Relaxed structures: I4/mmm XeF2(211) on Pm-3m BaSnO3(100)

2 cells of XeF2(211) on 4 of BaSnO3(100), with [01-1] along [010]; the film is strained by +1.5% and +0.3% in the plane and −0.9% along its normal. The learned potential PET-MAD placed the film on the substrate, for up to three pairs of terminations. DFT then relaxed up to 6 Å on each side of the interface, with the rest of the substrate held and the rest of the film rigid, and the same atoms of each slab alone.

The interface (20 Ba, 44 F, 60 O, 20 Sn and 22 Xe atoms), relaxed in r2SCAN+rVV10:
166
Lattice="-8.2465 0 0 -4.1233 -8.2465 0 0 0 53.76" pbc="T T F"
O -10.311 -6.186 7.031
O -6.188 -6.186 7.031
O -6.188 -2.063 7.031
O -2.065 -2.063 7.031
Ba -8.245 -4.125 7.155
Ba -4.122 -4.125 7.155
Ba -8.245 -0.001 7.155
Ba -4.122 -0.001 7.155
Sn -10.309 -6.187 9.07
O -8.246 -6.187 9.091
Sn -6.186 -6.187 9.07
O -4.123 -6.187 9.091
O -10.308 -4.125 9.091
O -6.184 -4.125 9.091
O -8.246 -2.063 9.091
Sn -6.186 -2.064 9.07
O -4.123 -2.063 9.091
Sn -2.063 -2.064 9.07
O -6.184 -0.002 9.091
O -2.061 -0.002 9.091
O -10.309 -6.184 11.141
O -6.186 -6.184 11.141
O -6.186 -2.061 11.141
O -2.063 -2.061 11.141
Ba -8.249 -4.126 11.17
Ba -4.126 -4.126 11.17
Ba -4.126 -0.003 11.17
Ba -0.003 -0.003 11.17
Sn -10.308 -6.185 13.204
O -8.246 -6.185 13.204
Sn -6.185 -6.185 13.204
O -4.123 -6.185 13.204
O -6.185 -4.123 13.204
O -2.062 -4.123 13.204
O -8.246 -2.062 13.204
Sn -6.185 -2.062 13.204
O -4.123 -2.062 13.204
Sn -2.062 -2.062 13.204
O -6.185 0 13.204
O -2.062 0 13.204
O -10.308 -6.185 15.265
O -6.185 -6.185 15.265
Ba -8.247 -4.123 15.265
Ba -4.123 -4.123 15.265
O -6.185 -2.062 15.265
O -2.062 -2.062 15.265
Ba -4.123 0 15.265
Ba 0 0 15.265
Sn -10.308 -6.185 17.327
O -8.246 -6.185 17.327
Sn -6.185 -6.185 17.327
O -4.123 -6.185 17.327
O -6.185 -4.123 17.327
O -2.062 -4.123 17.327
O -8.246 -2.062 17.327
Sn -6.185 -2.062 17.327
O -4.123 -2.062 17.327
Sn -2.062 -2.062 17.327
O -6.185 0 17.327
O -2.062 0 17.327
O -10.308 -6.185 19.389
O -6.185 -6.185 19.389
Ba -8.247 -4.123 19.389
Ba -4.123 -4.123 19.389
O -6.185 -2.062 19.389
O -2.062 -2.062 19.389
Ba -4.123 0 19.389
Ba 0 0 19.389
Sn -10.305 -6.181 21.446
O -8.245 -6.184 21.441
Sn -6.184 -6.181 21.441
Sn -6.182 -2.058 21.444
O -4.121 -2.054 21.445
Sn -2.06 -2.058 21.442
O -10.311 -8.242 21.451
O -6.179 -8.243 21.453
O -4.122 -6.179 21.461
O -6.182 -4.119 21.452
O -2.061 -4.12 21.45
O -8.244 -2.062 21.456
O -10.284 -6.179 23.509
O -6.207 -6.178 23.494
O -2.071 -2.065 23.501
O -6.169 -2.049 23.502
Ba -12.361 -8.239 23.553
Ba -8.244 -8.236 23.558
Ba -8.244 -4.115 23.558
Ba -4.115 -4.112 23.555
Sn -10.309 -6.174 25.541
Sn -6.164 -6.159 25.513
O -4.12 -6.185 25.523
Sn -6.173 -2.044 25.53
Sn -2.046 -2.044 25.523
O -10.303 -8.241 25.585
O -6.197 -8.233 25.563
O -8.247 -6.18 25.612
O -6.188 -4.111 25.558
O -2.066 -4.119 25.599
O -8.242 -2.062 25.55
O -4.116 -2.054 25.601
F -6.278 -6.321 27.646
F -10.571 -6.359 27.743
F -6.362 -2.242 27.704
F -2.14 -2.127 27.687
Xe -7.792 -7.715 28.24
Xe -7.749 -3.653 28.437
Xe -3.538 -3.511 28.476
Xe -11.938 -7.709 28.611
F -4.986 -0.596 29.226
F -8.975 -4.879 29.414
F -4.762 -4.717 29.472
F -0.783 -0.654 29.635
F -6.374 -5.898 31.281
F -4.093 -1.865 31.466
Xe -5.921 -2.613 31.839
Xe -8.077 -6.762 31.899
F -7.73 -3.428 32.169
F -9.799 -7.659 32.43
F -10.353 -4.867 33.132
F -8.291 -0.744 33.132
Xe -3.874 -5.754 33.613
Xe -1.812 -1.631 33.613
F -5.638 -6.645 34.098
F -3.576 -2.521 34.098
F -8.281 -7.954 34.896
F -6.219 -3.831 34.896
Xe -7.986 -4.718 35.377
Xe -5.925 -0.595 35.377
F -9.751 -5.609 35.862
F -7.689 -1.485 35.862
F -4.147 -6.918 36.66
F -2.085 -2.795 36.66
Xe -5.914 -7.805 37.141
Xe -3.853 -3.682 37.141
F -5.617 -4.572 37.626
F -3.555 -0.449 37.626
F -8.26 -5.882 38.424
F -6.198 -1.758 38.424
Xe -10.027 -6.769 38.906
Xe -7.965 -2.646 38.906
F -11.791 -7.66 39.39
F -9.729 -3.536 39.39
F -4.126 -4.846 40.189
F -2.064 -0.722 40.189
Xe -5.893 -5.733 40.67
Xe -3.831 -1.61 40.67
F -7.657 -6.623 41.155
F -5.596 -2.5 41.155
F -10.248 -7.922 41.981
F -8.186 -3.799 41.981
Xe -9.956 -4.655 42.48
Xe -7.894 -0.531 42.48
F -3.471 -5.511 43.015
F -1.409 -1.388 43.015
F -6.063 -6.798 43.797
F -4.001 -2.675 43.797
Xe -7.82 -7.663 44.332
Xe -5.759 -3.539 44.332
F -7.496 -4.412 44.897
F -5.435 -0.288 44.897
F -10.172 -5.769 45.564
F -8.111 -1.645 45.564
Xe -3.656 -6.682 46.084
Xe -1.594 -2.559 46.084
F -5.379 -7.569 46.669
F -3.317 -3.446 46.669

The strained slab of I4/mmm XeF2(211) alone (44 F and 22 Xe atoms), relaxed in r2SCAN+rVV10:
66
Lattice="-8.2465 0 0 -4.1233 -8.2465 0 0 0 33.6" pbc="T T F"
F -6.377 -7.928 7.349
F -4.314 -3.821 7.356
Xe -6.045 -4.69 7.879
Xe -3.985 -0.554 7.871
F -7.777 -5.588 8.373
F -5.72 -1.449 8.366
F -8.4 -2.82 9.131
F -10.461 -6.936 9.155
Xe -1.891 -3.701 9.635
Xe -3.95 -7.816 9.657
F -3.644 -4.565 10.139
F -1.575 -0.431 10.168
F -6.286 -5.86 10.944
F -4.232 -1.736 10.924
Xe -5.974 -2.606 11.442
Xe -8.027 -6.727 11.462
F -9.774 -7.589 11.977
F -7.723 -3.466 11.959
F -10.339 -4.782 12.782
F -8.278 -0.658 12.782
Xe -3.86 -5.669 13.263
Xe -1.798 -1.546 13.263
F -5.624 -6.559 13.748
F -3.562 -2.436 13.748
F -8.267 -7.869 14.546
F -6.205 -3.745 14.546
Xe -7.973 -4.633 15.027
Xe -5.911 -0.51 15.027
F -9.737 -5.523 15.512
F -7.675 -1.4 15.512
F -4.133 -6.833 16.31
F -2.072 -2.709 16.31
Xe -5.9 -7.72 16.792
Xe -3.839 -3.597 16.792
F -5.603 -4.487 17.276
F -3.541 -0.364 17.276
F -8.246 -5.796 18.075
F -6.184 -1.673 18.075
Xe -10.013 -6.684 18.556
Xe -7.952 -2.561 18.556
F -11.777 -7.574 19.041
F -9.716 -3.451 19.041
F -4.112 -4.76 19.839
F -2.05 -0.637 19.839
Xe -5.879 -5.648 20.32
Xe -3.818 -1.525 20.32
F -7.644 -6.538 20.805
F -5.582 -2.415 20.805
F -10.234 -7.837 21.631
F -8.173 -3.713 21.631
Xe -9.942 -4.57 22.13
Xe -7.881 -0.446 22.13
F -3.457 -5.426 22.665
F -1.395 -1.303 22.665
F -6.049 -6.713 23.447
F -3.987 -2.59 23.447
Xe -7.807 -7.578 23.982
Xe -5.745 -3.454 23.982
F -7.483 -4.327 24.547
F -5.421 -0.203 24.547
F -10.159 -5.683 25.214
F -8.097 -1.56 25.214
Xe -3.642 -6.597 25.734
Xe -1.581 -2.473 25.734
F -5.365 -7.484 26.32
F -3.303 -3.36 26.32

The interface (20 Ba, 44 F, 60 O, 20 Sn and 22 Xe atoms), relaxed in r2SCAN+rVV10:
166
Lattice="-8.2465 0 0 -4.1233 -8.2465 0 0 0 53.76" pbc="T T F"
Sn -10.31 -6.186 7.099
O -8.248 -6.188 7.08
Sn -6.187 -6.186 7.099
O -4.124 -6.188 7.08
O -10.306 -4.125 7.08
O -6.182 -4.125 7.08
O -8.248 -2.064 7.08
Sn -6.187 -2.063 7.099
O -4.124 -2.064 7.08
Sn -2.063 -2.063 7.099
O -6.182 -0.002 7.08
O -2.059 -0.002 7.08
O -10.308 -6.186 9.125
O -6.185 -6.186 9.125
Ba -8.248 -4.127 9.071
Ba -4.125 -4.127 9.071
O -6.185 -2.063 9.125
O -2.062 -2.063 9.125
Ba -4.125 -0.003 9.071
Ba -0.002 -0.003 9.071
Sn -10.307 -6.187 11.187
O -8.246 -6.185 11.181
Sn -6.184 -6.187 11.187
O -4.122 -6.185 11.181
O -10.306 -4.125 11.182
O -6.183 -4.125 11.182
O -8.246 -2.062 11.181
Sn -6.184 -2.063 11.187
O -4.122 -2.062 11.181
Sn -2.061 -2.063 11.187
O -6.183 -0.002 11.182
O -2.059 -0.002 11.182
O -10.308 -6.185 13.241
O -6.185 -6.185 13.241
Ba -8.247 -4.123 13.241
Ba -4.123 -4.123 13.241
O -6.185 -2.062 13.241
O -2.062 -2.062 13.241
Ba -4.123 0 13.241
Ba 0 0 13.241
Sn -10.308 -6.185 15.303
O -8.246 -6.185 15.303
Sn -6.185 -6.185 15.303
O -4.123 -6.185 15.303
O -6.185 -4.123 15.303
O -2.062 -4.123 15.303
O -8.246 -2.062 15.303
Sn -6.185 -2.062 15.303
O -4.123 -2.062 15.303
Sn -2.062 -2.062 15.303
O -6.185 0 15.303
O -2.062 0 15.303
O -10.308 -6.185 17.365
O -6.185 -6.185 17.365
Ba -8.247 -4.123 17.365
Ba -4.123 -4.123 17.365
O -6.185 -2.062 17.365
O -2.062 -2.062 17.365
Ba -4.123 0 17.365
Ba 0 0 17.365
Sn -10.308 -6.185 19.426
O -8.246 -6.185 19.426
Sn -6.185 -6.185 19.426
O -4.123 -6.185 19.426
O -6.185 -4.123 19.426
O -2.062 -4.123 19.426
O -8.246 -2.062 19.426
Sn -6.185 -2.062 19.426
O -4.123 -2.062 19.426
Sn -2.062 -2.062 19.426
O -6.185 0 19.426
O -2.062 0 19.426
Ba -8.244 -8.244 21.469
Ba -4.122 -8.245 21.471
O -10.301 -6.188 21.485
O -6.191 -6.179 21.483
Ba -8.247 -4.124 21.465
Ba -4.12 -4.123 21.475
O -6.176 -2.057 21.482
O -2.065 -2.067 21.484
O -6.182 -8.245 23.513
O -8.246 -6.178 23.545
O -4.119 -6.186 23.519
O -6.184 -4.118 23.53
O -2.061 -4.122 23.539
O -8.239 -2.052 23.518
O -4.122 -2.059 23.548
Sn -10.307 -6.186 23.561
Sn -6.181 -6.181 23.555
Sn -6.183 -2.058 23.551
Sn -2.054 -2.059 23.558
O -6.177 -0.002 23.551
Ba -4.168 -8.189 25.506
Ba -8.226 -4.106 25.457
Ba -4.097 -4.114 25.538
Ba -4.104 -0.039 25.489
O -10.324 -6.178 25.595
O -6.149 -6.209 25.582
O -6.197 -2.103 25.59
O -2.042 -2.041 25.59
F -5.183 -0.973 27.964
F -7.598 -5.115 28.092
Xe -9.374 -6.075 28.42
Xe -6.942 -1.958 28.378
F -3.694 -4.18 28.55
F -11.116 -7.066 28.653
F -8.7 -2.837 28.936
F -1.173 -0.099 29.169
Xe -5.091 -5.161 29.679
Xe -2.801 -1.065 29.873
F -4.446 -2.007 30.554
F -6.548 -6.103 30.672
F -9.252 -7.394 31.337
F -7.156 -3.243 31.376
Xe -11.013 -8.239 31.834
Xe -8.916 -4.106 31.835
F -10.687 -4.984 32.232
F -8.652 -0.858 32.276
F -5.063 -6.333 33.117
F -3.002 -2.21 33.117
Xe -6.831 -7.221 33.598
Xe -4.769 -3.097 33.598
F -8.595 -8.111 34.083
F -6.533 -3.988 34.083
F -9.176 -5.297 34.881
F -7.115 -1.174 34.881
Xe -10.943 -6.184 35.362
Xe -8.882 -2.061 35.362
F -4.461 -7.075 35.847
F -2.399 -2.951 35.847
F -5.042 -4.261 36.645
F -2.981 -0.138 36.645
Xe -6.809 -5.148 37.127
Xe -4.748 -1.025 37.127
F -8.574 -6.039 37.611
F -6.512 -1.915 37.611
F -11.217 -7.348 38.41
F -9.155 -3.225 38.41
Xe -4.737 -8.236 38.891
Xe -2.676 -4.112 38.891
F -4.44 -5.003 39.376
F -2.378 -0.879 39.376
F -7.083 -6.312 40.174
F -5.021 -2.189 40.174
Xe -8.85 -7.199 40.655
Xe -6.788 -3.076 40.655
F -10.614 -8.09 41.14
F -8.552 -3.966 41.14
F -2.897 -5.265 41.966
F -0.835 -1.142 41.966
Xe -4.667 -6.121 42.465
Xe -2.605 -1.998 42.465
F -6.428 -6.978 43
F -4.366 -2.854 43
F -6.958 -4.141 43.782
F -4.896 -0.018 43.782
Xe -8.716 -5.006 44.317
Xe -6.654 -0.882 44.317
F -10.453 -5.878 44.883
F -8.392 -1.755 44.883
F -4.883 -7.235 45.549
F -2.821 -3.111 45.549
Xe -6.613 -8.148 46.069
Xe -4.551 -4.025 46.069
F -6.274 -4.912 46.655
F -4.212 -0.789 46.655
